Relaxed structures from a DFT study of these cases, among others:
- the reaction Al(OCH3)* + F* + CH3OH(g) → Al(OCH3)2* + HF(g) at a top Al atom (originally bonded to 3 F and 3 O) on fluorinated α-Al2O3(0001), with 10.2 F per nm²
- the reaction Al(OCH3)2* + F* → Al vacancy + AlF(OCH3)2(g) at a top Al atom (originally bonded to 3 F and 3 O) on fluorinated α-Al2O3(0001), with 10.2 F per nm²
- the reaction Al* + 3 F* → Al vacancy + AlF3(g) at a top Al atom (originally bonded to 3 F and 3 O) on fluorinated α-Al2O3(0001), with 10.2 F per nm²
- the reaction Al* + 3 F* + 2 CH3OH(g) → Al vacancy + AlF(OCH3)2(g) + 2 HF(g) at a top Al atom (originally bonded to 3 F and 3 O) on fluorinated α-Al2O3(0001), with 10.2 F per nm²
- gaseous AlF(OCH3)2
- the reaction Al(OCH3)* + F* + Si(CH3)3(OCH3)(g) → Al(OCH3)2* + SiF(CH3)3(g) at a top Al atom (originally bonded to 3 F and 3 O) on fluorinated α-Al2O3(0001), with 10.2 F per nm²
- the reaction Al* + 3 F* + 2 Si(CH3)3(OCH3)(g) → Al vacancy + AlF(OCH3)2(g) + 2 SiF(CH3)3(g) at a top Al atom (originally bonded to 3 F and 3 O) on fluorinated α-Al2O3(0001), with 10.2 F per nm²
- a top Al atom (originally bonded to 3 F and 3 O) carrying 1 OCH3 (the surface has 1 F fewer) on fluorinated α-Al2O3(0001), with 10.2 F per nm²

They can include metastable forms and reference structures, such as a clean host or a free molecule. Learned potentials proposed many of the starting structures, and made any amorphous part.

A slab (Al56C2F26H6O72), relaxed in r2SCAN+rVV10 with the first 42 atoms held:
162
Lattice="12.5758 0 0 -6.2879 10.891 0 0 0 30" pbc="T T F"
F 8.126 1.446 6.001
F 3.639 3.002 6.001
F -0.848 4.56 6
F 7.23 6.113 6.001
F 2.74 7.672 6
F -1.755 9.225 6
F 6.331 10.783 6
Al 0.031 0.167 7.603
Al 8.114 1.724 7.604
Al 3.624 3.28 7.603
Al -0.867 4.836 7.604
Al 7.217 6.391 7.604
Al 2.726 7.947 7.604
Al -1.766 9.503 7.603
F 8.436 0.029 8.319
F 3.944 1.584 8.319
F -0.547 3.14 8.318
F 7.538 4.697 8.318
F 3.046 6.253 8.318
F -1.445 7.808 8.318
F 6.639 9.364 8.318
O 11.106 0.622 8.385
O 1.325 1.072 8.357
O 6.614 2.178 8.385
O 9.409 2.628 8.357
O 2.123 3.734 8.385
O 4.918 4.184 8.357
O -2.368 5.29 8.385
O 0.427 5.74 8.357
O 5.716 6.846 8.385
O -4.065 7.295 8.357
O 1.225 8.402 8.385
O 4.02 8.852 8.357
O -3.267 9.957 8.384
O -0.472 10.407 8.357
Al 5.508 1.033 9.221
Al 1.017 2.589 9.221
Al 9.102 4.145 9.221
Al 4.61 5.701 9.221
Al 0.118 7.257 9.221
Al -4.372 8.813 9.221
Al 3.712 10.369 9.221
Al 2.671 0.474 9.545
Al 10.746 2.028 9.534
Al 1.767 5.135 9.544
Al -2.729 6.694 9.54
Al 5.363 8.249 9.533
Al 0.865 9.809 9.544
Al 6.25 3.58 9.552
O 4.3 0.113 10.479
O 6.813 0.521 10.494
O 9.608 0.903 10.464
O -0.203 1.675 10.459
O 2.326 2.09 10.491
O 5.12 2.452 10.492
O 7.874 3.225 10.463
O 10.411 3.64 10.483
O 0.625 4.015 10.479
O 3.384 4.777 10.469
O 5.915 5.197 10.478
O 8.714 5.568 10.471
O -1.101 6.334 10.475
O 1.42 6.75 10.496
O 4.224 7.123 10.46
O 6.993 7.889 10.45
O -3.056 8.305 10.479
O -0.266 8.684 10.481
O 2.493 9.439 10.466
O 5.016 9.858 10.469
O -4.75 10.243 10.46
Al 0.02 0.009 11.279
Al 8.083 1.569 11.297
Al 3.606 3.123 11.329
Al -0.895 4.681 11.297
Al 7.193 6.24 11.299
Al 2.722 7.781 11.289
Al -1.784 9.351 11.296
Al 0.895 2.596 11.81
Al 8.934 4.175 11.817
Al 4.492 5.687 11.812
Al -0.007 7.247 11.825
Al -4.476 8.811 11.811
Al 3.592 10.351 11.79
Al 5.363 1.048 11.878
O 8.389 0.143 12.643
O 11.188 0.482 12.577
O 1.085 0.975 12.645
O 9.183 2.529 12.607
O 4.688 4.053 12.633
O 2.981 6.37 12.645
O 5.773 6.736 12.608
O 8.308 7.16 12.624
O 1.286 8.296 12.642
O 3.801 8.705 12.643
O 6.569 9.465 12.575
O -3.169 9.845 12.606
O 3.837 1.667 12.71
O 6.69 2.048 12.68
O -0.637 3.233 12.685
O 2.168 3.614 12.661
O 7.431 4.802 12.652
O -2.312 5.154 12.651
O 0.21 5.582 12.663
O -1.499 7.908 12.671
O -0.666 10.283 12.718
Al 10.747 2.046 13.411
Al 5.47 8.336 13.527
Al 0.975 9.904 13.532
Al 1.862 5.241 13.558
Al -2.676 6.794 13.618
Al 2.636 0.526 13.662
Al 6.29 3.665 13.675
Al 8.056 1.629 13.922
Al 3.545 3.101 13.939
Al -1.026 4.661 13.9
Al 7.105 6.236 13.892
Al 2.612 7.789 13.895
Al -1.883 9.335 13.881
Al 6.281 10.832 13.881
F 7.015 0.396 14.716
O 9.637 1.134 14.745
F 8.704 5.697 14.676
O 1.484 6.657 14.725
O 6.792 7.769 14.715
O -2.985 8.229 14.75
O 5.093 9.721 14.665
O -4.788 10.434 14.74
F -2.232 10.827 14.74
O -0.481 1.506 14.761
O 2.397 2.019 14.842
F 5.085 2.746 14.752
O 7.701 3.124 14.808
O 3.163 4.653 14.765
O 5.984 5.147 14.759
O -1.301 6.177 14.78
F 4.143 7.239 14.825
F -0.323 8.83 14.849
O 2.296 9.316 14.795
O 10.512 3.508 14.903
F 0.562 4.118 14.858
Al 3.616 10.335 15.31
Al 0.859 2.436 15.444
Al -4.533 8.812 15.425
Al 4.469 5.549 15.506
Al -0.018 7.12 15.484
Al 8.901 4.003 15.742
Al 10.788 1.923 16.086
O 10.508 0.227 16.827
O -0.178 2.536 16.913
F 9.499 2.703 16.97
F 8.613 5.024 17.013
F 4.355 5.774 17.128
F 0.023 7.233 17.122
F -4.607 8.919 17.077
H 6.023 10.237 17.444
H -0.541 4.468 17.635
C 5.031 10.469 17.835
C -0.137 3.515 17.985
H 4.543 9.546 18.144
H 0.892 3.647 18.311
H 11.399 0.241 18.696
H -0.739 3.149 18.813

A slab (Al56C2F26H6O72), relaxed in r2SCAN+rVV10 with the first 42 atoms held:
162
Lattice="12.5758 0 0 -6.2879 10.891 0 0 0 30" pbc="T T F"
F 8.126 1.446 6.001
F 3.639 3.002 6.001
F -0.848 4.56 6
F 7.23 6.113 6.001
F 2.74 7.672 6
F -1.755 9.225 6
F 6.331 10.783 6
Al 0.031 0.167 7.603
Al 8.114 1.724 7.604
Al 3.624 3.28 7.603
Al -0.867 4.836 7.604
Al 7.217 6.391 7.604
Al 2.726 7.947 7.604
Al -1.766 9.503 7.603
F 8.436 0.029 8.319
F 3.944 1.584 8.319
F -0.547 3.14 8.318
F 7.538 4.697 8.318
F 3.046 6.253 8.318
F -1.445 7.808 8.318
F 6.639 9.364 8.318
O 11.106 0.622 8.385
O 1.325 1.072 8.357
O 6.614 2.178 8.385
O 9.409 2.628 8.357
O 2.123 3.734 8.385
O 4.918 4.184 8.357
O -2.368 5.29 8.385
O 0.427 5.74 8.357
O 5.716 6.846 8.385
O -4.065 7.295 8.357
O 1.225 8.402 8.385
O 4.02 8.852 8.357
O -3.267 9.957 8.384
O -0.472 10.407 8.357
Al 5.508 1.033 9.221
Al 1.017 2.589 9.221
Al 9.102 4.145 9.221
Al 4.61 5.701 9.221
Al 0.118 7.257 9.221
Al -4.372 8.813 9.221
Al 3.712 10.369 9.221
Al 2.67 0.474 9.544
Al 10.747 2.028 9.533
Al 1.767 5.135 9.545
Al -2.729 6.694 9.54
Al 5.364 8.248 9.533
Al 0.865 9.808 9.543
Al 6.25 3.581 9.551
O 4.3 0.113 10.478
O 6.814 0.52 10.491
O 9.608 0.903 10.463
O -0.203 1.674 10.46
O 2.325 2.09 10.491
O 5.119 2.452 10.489
O 7.874 3.226 10.46
O 10.412 3.64 10.483
O 0.624 4.015 10.48
O 3.383 4.778 10.468
O 5.915 5.198 10.478
O 8.714 5.569 10.471
O -1.1 6.334 10.475
O 1.42 6.75 10.497
O 4.224 7.124 10.462
O 6.993 7.89 10.451
O -3.055 8.305 10.479
O -0.265 8.684 10.482
O 2.494 9.438 10.468
O 5.016 9.857 10.47
O -4.75 10.243 10.462
Al 0.021 0.008 11.28
Al 8.081 1.57 11.291
Al 3.606 3.123 11.326
Al -0.896 4.682 11.3
Al 7.193 6.241 11.302
Al 2.722 7.78 11.292
Al -1.784 9.35 11.295
Al 0.895 2.597 11.811
Al 8.935 4.178 11.816
Al 4.494 5.689 11.813
Al -0.006 7.247 11.827
Al -4.476 8.811 11.813
Al 3.592 10.35 11.788
Al 5.361 1.047 11.875
O 8.388 0.141 12.642
O 11.189 0.479 12.577
O 1.085 0.977 12.648
O 9.183 2.529 12.6
O 4.688 4.052 12.629
O 2.982 6.372 12.647
O 5.774 6.739 12.609
O 8.309 7.16 12.624
O 1.289 8.297 12.646
O 6.57 9.467 12.579
O -3.168 9.846 12.605
O 3.837 1.667 12.707
O 6.689 2.046 12.67
O -0.638 3.232 12.688
O 2.168 3.615 12.66
O 7.432 4.804 12.651
O -2.31 5.154 12.652
O 0.21 5.581 12.666
O -1.498 7.908 12.671
O 3.803 8.708 12.652
O -0.665 10.284 12.717
Al 10.745 2.044 13.402
Al 5.474 8.336 13.533
Al 0.972 9.904 13.53
Al 1.862 5.241 13.56
Al -2.676 6.795 13.62
Al 2.64 0.524 13.663
Al 6.288 3.666 13.669
Al 8.053 1.631 13.91
Al 3.546 3.103 13.935
Al -1.03 4.659 13.907
Al 7.109 6.236 13.897
Al 2.615 7.789 13.9
Al -1.884 9.334 13.881
Al 6.288 10.834 13.885
F 7.017 0.398 14.717
O 9.638 1.137 14.731
F 5.083 2.745 14.749
O 5.98 5.147 14.749
F 8.714 5.698 14.679
O 1.485 6.659 14.729
O 6.794 7.772 14.716
O -2.984 8.23 14.746
O 5.099 9.729 14.677
O -4.783 10.435 14.743
F -2.226 10.827 14.74
O -0.489 1.507 14.766
O 2.404 2.017 14.839
O 7.689 3.117 14.794
O 3.164 4.654 14.763
O -1.299 6.178 14.783
F 4.144 7.24 14.834
F -0.318 8.833 14.846
O 2.299 9.321 14.804
O 10.5 3.516 14.913
F 0.56 4.11 14.859
Al 3.621 10.345 15.285
Al 0.867 2.424 15.444
Al -4.532 8.812 15.438
Al 4.473 5.545 15.51
Al -0.018 7.122 15.486
Al 8.857 3.996 15.772
Al 10.788 1.979 16.074
F 10.503 0.242 16.784
O -0.156 2.515 16.913
O 9.509 2.751 17.016
F 8.321 5.013 16.977
F 4.366 5.735 17.136
F 0.015 7.245 17.123
F -4.559 8.884 17.087
H -0.481 4.409 17.741
H 7.959 1.616 17.809
C -0.071 3.439 18.027
C 8.738 2.307 18.142
H 0.971 3.55 18.322
H 8.282 3.178 18.605
H 9.389 1.799 18.852
H -0.64 3.031 18.86
